Relaxed structures: Fm-3m SrF2(110) on I-42d ZnSnP2(110)

2 cells of SrF2(110) on 1 of ZnSnP2(110), with [1-12] along [1-11]; the film is strained by −2.3% and −2.5% in the plane and +2.1% along its normal. The learned potential PET-MAD placed the film on the substrate, for up to three pairs of terminations. DFT then relaxed up to 6 Å on each side of the interface, with the rest of the substrate held and the rest of the film rigid, and the same atoms of each slab alone.

The interface (36 F, 24 P, 12 Sn, 18 Sr and 12 Zn atoms), relaxed in r2SCAN+rVV10:
102
Lattice="6.9057 0 0 -2.3148 6.5062 0 0 0 56" pbc="T T F"
P 1.235 3.892 7.387
P 5.887 0.788 7.451
Zn -0.829 3.083 8.045
Sn 1.399 6.217 8.011
Zn 2.241 3.29 9.483
P 4.525 3.985 9.538
Sn -2.284 6.495 9.598
P 2.356 0.92 9.709
P 1.199 4.122 11.498
Sn 5.744 3.244 11.614
Zn 1.151 6.502 11.623
P 5.72 0.732 11.697
P 2.25 0.742 13.51
Zn 0 0 13.597
Sn 2.296 3.253 13.597
P 4.646 4.138 13.684
P 5.803 0.884 15.501
Sn 3.453 0 15.588
Zn -1.157 3.253 15.588
P 1.093 3.995 15.675
P 4.546 3.995 17.491
Sn 0 0 17.578
Zn 2.296 3.253 17.578
P 2.351 0.884 17.665
P 1.193 4.138 19.482
Zn 3.453 0 19.569
Sn -1.157 3.253 19.569
P 5.703 0.742 19.656
P 2.25 0.742 21.473
Zn 0 0 21.56
Sn 2.296 3.253 21.56
P 4.646 4.138 21.647
P 5.803 0.884 23.463
Sn 3.453 0 23.55
Zn -1.157 3.253 23.55
P 1.093 3.995 23.638
P 4.548 3.993 25.439
Zn 2.296 3.254 25.541
Sn 4.585 6.505 25.549
P 2.35 0.883 25.632
Sn -1.124 3.267 27.507
P 1.22 4.16 27.465
Zn 3.383 0.022 27.591
P 5.658 0.753 27.631
Zn -2.081 6.402 29.224
Sn 2.522 3.027 29.294
P 2.356 0.631 29.62
P 4.738 4.101 29.623
F 1.699 3.709 31.118
F 6.407 0.327 31.776
Sr -0.578 2.768 31.967
Sr 1.755 6.144 31.968
F 4.086 2.014 32.14
F -0.304 5.068 32.308
F 0.64 2.04 33.947
F 2.871 5.217 33.949
Sr -1.68 6.048 33.961
F 2.958 0.376 34.1
Sr 2.96 2.786 34.084
F 5.233 3.583 34.105
F 6.411 0.343 36.064
F 4.07 1.996 36.139
Sr -0.515 2.802 36.109
F 1.802 3.596 36.116
F -0.554 5.259 36.105
Sr 1.771 6.046 36.107
F 2.959 0.343 38.186
F 0.613 1.998 38.187
Sr 2.934 2.796 38.187
F 5.255 3.596 38.186
F 2.909 5.251 38.187
Sr -1.677 6.049 38.187
F 6.412 0.343 40.271
F 4.066 1.998 40.271
Sr -0.519 2.796 40.272
F 1.802 3.596 40.271
F -0.544 5.251 40.271
Sr 1.776 6.049 40.272
F 2.959 0.343 42.356
F 0.613 1.998 42.356
Sr 2.934 2.796 42.357
F 5.255 3.596 42.356
F 2.909 5.251 42.356
Sr -1.677 6.049 42.357
Sr -0.518 2.796 44.422
Sr 1.777 6.049 44.422
F 6.419 0.337 44.452
F 4.065 2 44.452
F 1.809 3.591 44.452
F -0.545 5.253 44.452
F 2.961 0.34 46.504
F 0.614 1.998 46.502
F 5.257 3.594 46.504
F 2.909 5.251 46.502
Sr 2.934 2.795 46.581
Sr -1.677 6.048 46.581
Sr -0.517 2.793 48.469
Sr 1.778 6.046 48.469
F 6.361 0.377 48.601
F 4.128 1.954 48.6
F 1.751 3.63 48.601
F -0.482 5.207 48.6

The strained slab of Fm-3m SrF2(110) alone (36 F and 18 Sr atoms), relaxed in r2SCAN+rVV10:
54
Lattice="6.9057 0 0 -2.3148 6.5062 0 0 0 30.24" pbc="T T F"
F 6.342 0.388 6.791
F 4.109 1.965 6.793
F 1.733 3.641 6.789
F -0.501 5.218 6.794
Sr -0.534 2.803 6.925
Sr 1.762 6.056 6.925
Sr 2.918 2.803 8.808
Sr -1.692 6.056 8.807
F 2.946 0.349 8.889
F 0.599 2.006 8.889
F 5.241 3.602 8.888
F 2.895 5.259 8.889
F 6.401 0.348 10.943
F 4.048 2.009 10.943
F 1.79 3.601 10.943
F -0.563 5.262 10.943
Sr -0.535 2.804 10.972
Sr 1.76 6.057 10.972
F 2.943 0.351 13.036
F 0.597 2.007 13.037
Sr 2.917 2.805 13.037
F 5.238 3.604 13.036
F 2.892 5.26 13.037
Sr -1.693 6.058 13.037
F 6.396 0.351 15.121
F 4.05 2.007 15.121
Sr -0.536 2.805 15.122
F 1.786 3.604 15.121
F -0.56 5.26 15.121
Sr 1.76 6.058 15.122
F 2.943 0.351 17.206
F 0.597 2.007 17.206
Sr 2.917 2.805 17.207
F 5.238 3.604 17.206
F 2.892 5.26 17.206
Sr -1.693 6.058 17.207
F 6.403 0.346 19.302
F 4.049 2.009 19.302
Sr -0.535 2.805 19.272
F 1.792 3.599 19.302
F -0.561 5.262 19.302
Sr 1.761 6.058 19.272
F 2.945 0.349 21.354
F 0.598 2.007 21.352
Sr 2.918 2.803 21.431
F 5.24 3.602 21.354
F 2.893 5.26 21.352
Sr -1.693 6.056 21.431
Sr -0.534 2.802 23.319
Sr 1.762 6.055 23.319
F 4.112 1.963 23.45
F -0.499 5.216 23.45
F 6.345 0.386 23.451
F 1.734 3.639 23.451
